Relaxed point defects in Hg2CdS3 (Cc)

Each is one defect in a periodic cell, named by the atoms that it adds and removes. Nearby atoms may have rearranged, and its site needn't be the most stable one. Unless it was free, the lattice is the bulk crystal's, which may come from another functional.

One Cd vacancy (Cd7Hg16S24, charge -1, atomic moments summing to 0.6 μB), loosely relaxed in r2SCAN+rVV10:
47
Lattice="6.0081 -6.2342 -6.7921 6.0081 6.2342 -6.7921 8.391 -6.2342 6.7931" pbc="T T T"
Hg 14.473 -3.026 -10.194
Hg 10.973 -0.954 -9.991
S 9.703 -3.079 -9.397
S 9.493 1.055 -9.264
Cd 13.184 -0.842 -6.866
Hg 13.133 -5.175 -6.803
Hg 9.576 -3.353 -6.845
Hg 6.228 -5.21 -6.661
Hg 9.469 1.01 -6.705
Hg 16.78 -3.087 -6.619
S 12.057 -2.985 -6.086
S 8.328 3.195 -5.951
S 15.564 -5.221 -5.92
S 8.365 -1.172 -5.942
S 11.894 1.056 -5.79
S 8.519 -5.265 -5.719
Hg 11.992 -3.211 -3.497
Cd 4.832 1.045 -3.481
Hg 11.994 -7.171 -3.408
Cd 15.517 -5.194 -3.376
Hg 8.425 -1.087 -3.389
Hg 4.985 -3.202 -3.256
Cd 12.007 1.057 -3.243
S 10.629 -5.181 -2.801
S 7.292 -6.345 -2.559
S 7.307 -4.129 -2.597
S 14.394 -3.072 -2.565
S 3.719 -1.07 -2.574
S 7.212 1.064 -2.6
S 10.823 -9.295 -2.451
S 14.408 -7.315 -2.544
S 10.823 -1.08 -2.491
Hg 10.802 -5.159 -0.332
Hg 7.096 -3.214 -0.214
Cd 14.36 -7.335 0.005
Hg 14.24 -3.045 0.017
Cd 3.596 -0.997 -0.022
Cd 10.777 -1.064 0.06
S 9.58 -7.177 0.817
S 13.159 -5.232 0.778
S 9.562 -3.161 0.777
S 6.042 -1.123 0.759
S 13.214 -9.395 0.92
S 13.161 -0.969 0.947
Hg 9.635 -3.141 3.309
Hg 9.663 -7.24 3.38
S 8.435 -5.185 4.319

One Cd vacancy (Cd7Hg16S24, charge +2), loosely relaxed in r2SCAN+rVV10:
47
Lattice="6.0081 -6.2342 -6.7921 6.0081 6.2342 -6.7921 8.391 -6.2342 6.7931" pbc="T T T"
Hg 10.633 -0.556 -10.549
S 9.888 -2.939 -9.455
S 13.399 -0.634 -9.403
S 9.57 1.111 -9.153
Hg 6.39 -5.29 -7.106
Hg 9.368 -3.401 -7.068
Cd 13.031 -1.051 -6.939
Hg 13.447 -5.015 -6.837
Hg 5.796 2.871 -6.492
Hg 9.63 0.929 -6.405
S 11.911 -3.146 -6.096
S 8.348 -1.162 -6.007
S 8.323 3.101 -5.99
S 15.756 -5.215 -5.935
S 12.068 1.083 -5.917
S 8.387 -5.163 -5.7
Hg 12.463 -2.78 -3.757
Hg 12.319 -7.726 -3.654
Hg 4.409 -3.118 -3.601
Hg 8.522 -1.219 -3.496
Hg 8.546 2.873 -3.509
Hg 15.863 -9.167 -3.382
Cd 15.612 -5.199 -3.403
Cd 4.827 1.05 -3.435
Cd 12.027 1.032 -3.37
S 7.354 -3.529 -2.579
S 10.887 -1.107 -2.602
S 7.244 0.895 -2.589
S 10.828 -9.348 -2.491
S 14.44 -7.235 -2.462
S 8.602 -5.186 -2.432
S 14.445 -3.186 -2.392
S 3.697 -1.008 -2.439
Hg 6.836 -2.916 -0.215
Cd 10.915 -1.058 -0.081
Hg 10.97 -9.262 0.102
Cd 14.299 -7.216 0.106
Cd 3.462 -0.964 0.139
Hg 10.026 -5.158 0.568
S 13.321 -1.01 0.683
S 13.347 -9.461 0.803
S 9.425 -2.872 0.848
S 5.939 -0.85 0.8
S 9.417 -7.451 0.921
S 12.839 -5.327 0.85
Hg 9.668 -7.341 3.588
S 8.482 -5.103 4.037

One Cd vacancy (Cd7Hg16S24, charge +4), loosely relaxed in r2SCAN+rVV10:
47
Lattice="6.0081 -6.2342 -6.7921 6.0081 6.2342 -6.7921 8.391 -6.2342 6.7931" pbc="T T T"
Hg 10.267 -1.247 -10.369
S 9.629 0.908 -9.304
S 9.594 -3.304 -9.203
Hg 9.535 0.979 -6.772
Hg 13.346 -5.17 -6.732
Hg 16.882 -3.239 -6.664
Hg 9.587 -2.922 -6.667
Cd 13.186 -0.994 -6.362
S 8.336 3.118 -6.064
S 8.373 -5.27 -5.99
S 11.995 -3.154 -5.964
S 15.684 -5.297 -5.923
S 8.28 -1.009 -5.866
S 11.95 1.078 -5.928
S 7.846 -5.94 -4.041
Hg 8.679 2.731 -3.684
Hg 12.25 -7.689 -3.583
Hg 4.708 -3.326 -3.493
Hg 12.264 -2.73 -3.503
Cd 15.635 -5.225 -3.415
Cd 4.857 0.978 -3.414
Cd 11.949 1.039 -3.355
Hg 8.295 -0.973 -3.33
Hg 15.549 -9.379 -3.234
S 8.608 -4.682 -2.716
S 3.763 -1.141 -2.574
S 10.735 -1.047 -2.557
S 10.794 -9.337 -2.461
S 14.422 -7.237 -2.498
S 14.438 -3.226 -2.477
S 7.211 -3.123 -2.455
S 7.191 1.134 -2.487
Hg 14.356 -11.414 -0.233
Cd 3.595 -1.112 -0.067
Cd 10.89 -1.081 -0.055
Cd 14.309 -7.277 0.015
Hg 14.227 -3.188 0.097
Hg 7.14 -3.049 0.168
Hg 10.591 -5.168 0.621
S 13.284 -9.41 0.819
S 9.603 -7.394 0.84
S 13.25 -1.011 0.842
S 5.94 -0.92 0.832
S 13.093 -5.262 0.862
S 9.563 -2.991 0.927
Hg 9.752 -7.45 3.495
S 8.399 -5.34 4.077

One Cd vacancy (Cd7Hg16S24, charge +1, atomic moments summing to 0.6 μB), relaxed in r2SCAN+rVV10:
47
Lattice="6.0081 -6.2342 -6.7921 6.0081 6.2342 -6.7921 8.391 -6.2342 6.7931" pbc="T T T"
Hg 14.154 -2.925 -10.03
Hg 10.931 -1.065 -9.882
S 13.361 -0.646 -9.537
S 9.555 -3.151 -9.311
S 9.562 1.043 -9.335
Cd 13.28 -0.872 -7.045
Hg 13.319 -5.228 -6.814
Hg 9.766 -2.909 -6.772
Hg 9.527 1.043 -6.77
Hg 6.076 3.206 -6.811
S 12.231 -3.021 -6.138
S 15.718 -5.222 -5.978
S 8.376 -1.046 -5.887
S 11.978 0.994 -5.936
S 8.427 3.145 -5.87
S 9.272 -5.189 -5.302
S 10.42 -5.205 -3.681
Hg 11.932 -7.537 -3.62
Hg 11.921 -2.854 -3.632
Cd 15.604 -5.191 -3.458
Cd 11.956 1.043 -3.414
Hg 15.48 -9.223 -3.317
Cd 4.83 1.026 -3.318
Hg 8.174 -1.226 -3.248
Hg 4.912 -3.087 -3.12
S 7.358 -3.513 -2.789
S 14.253 -7.153 -2.557
S 14.246 -3.236 -2.559
S 7.244 1.035 -2.593
S 10.705 -9.395 -2.538
S 3.544 -1.01 -2.477
S 10.716 -0.998 -2.524
Hg 7.208 -3.356 -0.315
Hg 13.792 -11.423 -0.073
Hg 10.83 -9.287 0.021
Cd 14.415 -7.304 -0.034
Cd 10.832 -1.13 0.013
Cd 3.753 -1.165 0.052
Hg 10.883 -5.178 0.673
S 6.208 -1.177 0.661
S 9.565 -7.264 0.891
S 13.328 -5.193 0.906
S 9.543 -3.116 0.878
S 13.21 -9.271 0.976
S 13.183 -1.093 0.984
Hg 9.477 -7.396 3.504
S 8.373 -5.19 4.27

One Cd vacancy (Cd7Hg16S24, charge +3, atomic moments summing to 0.7 μB), loosely relaxed in r2SCAN+rVV10:
47
Lattice="6.0081 -6.2342 -6.7921 6.0081 6.2342 -6.7921 8.391 -6.2342 6.7931" pbc="T T T"
Hg 10.581 -0.902 -10.348
S 9.733 -3.088 -9.394
S 13.213 -0.601 -9.409
S 9.537 1.072 -9.269
Hg 9.469 -3.23 -6.87
Hg 6.262 -5.225 -6.834
Cd 13.196 -0.933 -6.846
Hg 13.318 -5.118 -6.675
Hg 9.54 1.026 -6.714
S 11.988 -3.051 -6.142
S 15.697 -5.23 -5.956
S 8.365 -1.105 -6.01
S 8.352 3.162 -6.008
S 8.514 -5.243 -5.819
S 11.937 0.995 -5.832
Hg 12.259 -7.732 -3.672
Hg 12.347 -2.67 -3.744
Hg 8.555 2.831 -3.573
Hg 4.569 -3.151 -3.539
Hg 8.486 -0.917 -3.54
Cd 15.58 -5.189 -3.444
Cd 4.866 1.042 -3.41
Hg 15.682 -9.311 -3.311
Cd 11.976 1.04 -3.267
S 8.246 -5.107 -2.932
S 10.792 -1.109 -2.552
S 3.677 -1.016 -2.552
S 10.777 -9.31 -2.474
S 14.411 -7.23 -2.54
S 7.172 -3.43 -2.518
S 14.417 -3.161 -2.502
S 7.22 1 -2.493
Cd 14.35 -7.299 -0.009
Cd 10.849 -1.059 -0.03
Cd 3.578 -1.03 -0.021
Hg 10.88 -9.342 0.133
Hg 14.265 -3.129 0.089
Hg 7.142 -3.217 0.154
Hg 10.699 -5.208 0.605
S 6.014 -1.006 0.716
S 13.298 -9.422 0.792
S 13.179 -5.251 0.843
S 9.577 -3.045 0.849
S 13.231 -0.965 0.768
S 9.533 -7.343 0.875
Hg 9.627 -7.286 3.524
S 8.411 -5.166 4.201

Cd in place of one S atom (Cd9Hg16S23), loosely relaxed in r2SCAN+rVV10:
48
Lattice="6.0081 -6.2342 -6.7921 6.0081 6.2342 -6.7921 8.391 -6.2342 6.7931" pbc="T T T"
Hg 10.775 -1.207 -10.086
S 9.675 1.069 -9.518
S 13.234 -1.161 -9.317
S 9.632 -3.115 -8.917
Hg 13.251 -5.2 -7.052
Cd 9.932 1.597 -7.116
Hg 16.769 -3.173 -6.76
Cd 13.213 -1.145 -6.786
Hg 6.086 3.089 -6.761
Hg 6.001 -5.309 -6.743
Hg 9.404 -2.759 -6.118
Hg 7.91 -0.051 -6.096
S 15.604 -5.252 -5.957
S 12.061 -3.225 -6
S 8.373 -5.183 -5.901
S 12.025 0.946 -5.927
S 8.496 3.283 -5.936
Hg 8.719 -1.64 -3.729
Hg 11.897 -7.256 -3.463
Hg 12.11 -3.153 -3.464
Hg 4.871 -2.976 -3.457
Cd 8.341 -5.312 -3.385
Cd 15.62 -5.204 -3.42
Cd 11.975 1.028 -3.377
Cd 4.834 1.162 -3.25
Hg 8.36 2.929 -3.336
Hg 15.748 -9.395 -3.197
S 7.309 0.709 -2.781
S 14.371 -7.262 -2.631
S 10.769 -5.165 -2.554
S 3.618 -0.964 -2.566
S 10.811 -9.367 -2.548
S 14.483 -3.15 -2.52
S 10.918 -1.084 -2.488
S 7.19 -3.244 -2.431
Cd 13.766 -7.141 -0.23
Hg 10.625 -5.118 -0.015
Cd 10.817 -1.075 0.03
Cd 3.619 -0.873 -0.037
Hg 7.199 -3.104 0.145
S 13.235 -9.335 0.791
S 9.604 -7.285 0.846
S 6.009 -0.981 0.797
S 13.185 -1.112 0.934
S 13.042 -5.063 0.963
S 9.59 -3.066 0.999
Hg 9.573 -7.248 3.41
S 8.362 -5.192 4.267

Cd in place of one S atom (Cd9Hg16S23, charge -3, atomic moments summing to 0.6 μB), relaxed in r2SCAN+rVV10:
48
Lattice="6.0081 -6.2342 -6.7921 6.0081 6.2342 -6.7921 8.391 -6.2342 6.7931" pbc="T T T"
Hg 10.817 -0.946 -10.234
Hg 13.609 -3.201 -9.768
S 9.911 -3.18 -9.383
S 13.28 -0.485 -9.362
S 9.604 1.102 -9.352
Hg 13.161 -5.156 -7.172
Hg 16.619 -3.143 -6.92
Cd 6.087 -0.932 -6.865
Hg 6.033 -5.089 -6.768
Hg 9.672 -2.921 -6.81
Cd 13.282 -1.03 -6.813
Hg 6.194 3.072 -6.8
Hg 9.546 1.096 -6.681
S 8.5 -5.182 -6.223
S 15.593 -5.252 -5.998
S 12.134 -3.11 -6.01
S 8.4 -1.003 -5.92
S 11.99 0.939 -5.889
S 8.486 3.214 -5.826
S 11.845 -6.784 -5.621
Cd 8.733 -4.831 -3.734
Hg 5.133 -3.008 -3.693
Cd 15.632 -5.179 -3.48
Cd 5.074 0.929 -3.453
Hg 12.07 -2.98 -3.405
Cd 11.882 1.026 -3.37
Hg 15.857 -9.381 -3.228
Hg 7.977 -2.224 -3.209
Hg 11.991 -7.482 -3.109
S 10.544 -9.417 -2.663
S 7.414 0.276 -2.73
S 14.489 -7.261 -2.599
S 14.501 -3.101 -2.588
S 10.729 -1.064 -2.553
S 3.663 -1.037 -2.621
S 10.961 -5.161 -2.518
Cd 6.544 -4.413 -1.7
Hg 7.153 -2.345 -0.168
Cd 3.733 -1.118 -0.087
Cd 10.91 -1.041 -0.051
Hg 10.655 -4.945 -0.01
S 13.116 -9.232 0.548
S 9.665 -7.199 0.825
S 13.198 -5.157 0.801
S 13.304 -1.018 0.79
S 9.637 -2.942 1.018
Hg 9.633 -7.164 3.431
S 8.342 -5.126 4.189

Cd in place of one S atom (Cd9Hg16S23, charge +1, atomic moments summing to 0.6 μB), loosely relaxed in r2SCAN+rVV10:
48
Lattice="6.0081 -6.2342 -6.7921 6.0081 6.2342 -6.7921 8.391 -6.2342 6.7931" pbc="T T T"
Hg 10.458 -1.011 -10.259
S 9.563 -3.157 -9.359
S 9.691 1.24 -9.372
S 13.094 -0.976 -9.329
Hg 13.269 -5.124 -6.821
Hg 9.626 -3.079 -6.796
Cd 13.266 -1.093 -6.754
Hg 9.251 1.066 -6.842
Hg 5.989 3.156 -6.728
S 8.401 -5.21 -6.069
S 15.661 -5.187 -5.969
S 11.944 1.021 -6.008
S 12.013 -3.097 -5.935
S 8.369 -1.064 -5.947
S 8.427 3.252 -5.928
Cd 8.591 -5.478 -3.625
Cd 15.666 -5.088 -3.449
Hg 12.077 -3.032 -3.381
Hg 5.879 -2.557 -3.412
Cd 11.906 1.019 -3.39
Cd 4.775 1.051 -3.436
Hg 8.487 3.085 -3.366
Hg 15.505 -9.385 -3.316
Hg 12.01 -7.186 -3.342
Hg 8.228 -1.144 -3.309
S 3.742 -1.125 -2.674
S 14.464 -7.168 -2.638
S 10.678 -1.044 -2.609
S 7.167 1.114 -2.566
S 10.881 -9.311 -2.522
S 10.788 -5.097 -2.547
S 14.446 -3.089 -2.523
Cd 6.243 -4.751 -1.874
Cd 3.62 -1.015 -0.185
Cd 14.395 -7.257 -0.12
Cd 10.797 -1.011 -0.082
Hg 14.304 -11.325 -0.027
Hg 10.811 -5.22 0.035
Hg 10.902 -9.337 0.091
Hg 7.224 -3.017 0.492
S 13.234 -5.201 0.814
S 9.66 -3.086 0.843
S 13.171 -0.984 0.804
S 5.961 -0.937 0.838
S 13.283 -9.256 0.929
S 9.62 -7.276 0.851
Hg 9.707 -7.276 3.434
S 8.321 -5.26 4.188
